Relaxed point defects in UTaC2 (Pnma)

Each is one defect in a periodic cell, named by the atoms that it adds and removes. Nearby atoms may have rearranged, and its site needn't be the most stable one. Unless it was free, the lattice is the bulk crystal's, which may come from another functional.

One C vacancy (C47Ta24U24, net moment 0.5 μB), relaxed in r2SCAN:
95
Lattice="-5.768 -9.9031 0 0 -19.8062 0 11.5359 9.9031 11.2185" pbc="T T T"
C -1.457 -22.287 0.066
C -1.484 -18.981 0.062
C -1.457 -15.675 0.066
C -1.457 -12.38 0.067
C -1.468 -9.078 0.075
C -1.457 -5.775 0.067
Ta -2.397 -23.934 1.168
Ta -2.398 -20.646 1.18
Ta -2.398 -17.316 1.18
Ta -2.397 -14.028 1.168
Ta -2.403 -10.731 1.172
Ta -2.403 -7.425 1.172
U 0.476 -18.981 1.578
U 0.483 -15.678 1.582
U 0.486 -12.38 1.584
U 0.478 -9.078 1.58
U 0.486 -5.776 1.584
U 0.483 -2.478 1.582
C -0.937 -20.635 2.759
C -0.937 -17.327 2.759
C -0.938 -14.028 2.751
C -0.94 -10.728 2.754
C -0.94 -7.428 2.754
C -0.938 -4.127 2.751
C 1.947 -17.329 2.855
C 1.945 -14.03 2.855
C 1.942 -10.734 2.855
C 1.942 -7.422 2.855
C 1.945 -4.125 2.855
C 1.947 -0.827 2.855
U 3.365 -15.674 4.024
U 3.367 -12.378 4.03
U 3.356 -9.078 4.021
U 3.367 -5.778 4.03
U 3.365 -2.481 4.024
U 3.369 0.825 4.03
Ta 0.491 -20.628 4.433
Ta 0.491 -17.334 4.433
Ta 0.485 -14.033 4.44
Ta 0.482 -10.73 4.444
Ta 0.482 -7.425 4.444
Ta 0.485 -4.123 4.44
C 1.428 -15.682 5.538
C 1.426 -12.38 5.539
C 1.416 -9.078 5.541
C 1.426 -5.776 5.539
C 1.428 -2.474 5.538
C 1.417 -18.981 5.613
C 4.343 -17.326 5.679
C 4.341 -14.026 5.673
C 4.34 -10.71 5.673
C 4.34 -7.445 5.673
C 4.341 -4.13 5.673
C 4.343 -0.83 5.679
Ta 5.256 -9.078 6.737
Ta 5.283 -15.671 6.776
Ta 5.285 -12.367 6.776
Ta 5.285 -5.789 6.776
Ta 5.283 -2.485 6.776
Ta 5.271 0.825 6.78
U 2.425 -20.675 7.16
U 2.425 -17.287 7.16
U 2.404 -14.021 7.187
U 2.397 -10.727 7.194
U 2.397 -7.429 7.194
U 2.404 -4.134 7.187
C 3.723 -18.981 8.335
C 3.826 -15.675 8.368
C 3.82 -12.372 8.356
C 3.89 -9.078 8.38
C 3.82 -5.783 8.356
C 3.826 -2.481 8.368
C 6.706 -15.677 8.465
C 6.705 -12.369 8.461
C 6.705 -5.786 8.461
C 6.706 -2.479 8.465
C 6.695 0.825 8.463
U 5.287 -17.319 9.633
U 5.285 -14.029 9.637
U 5.285 -4.127 9.637
U 5.287 -0.837 9.633
U 5.261 -10.74 9.653
U 5.261 -7.416 9.653
Ta 8.162 -12.373 10.047
Ta 8.162 -5.783 10.047
Ta 8.164 -2.474 10.048
Ta 8.164 0.825 10.049
Ta 8.164 4.125 10.048
Ta 8.231 -9.078 10.115
C 7.227 -14.027 11.147
C 7.24 -10.723 11.143
C 7.24 -7.433 11.143
C 7.227 -4.128 11.147
C 7.225 -0.822 11.149
C 7.225 2.473 11.149
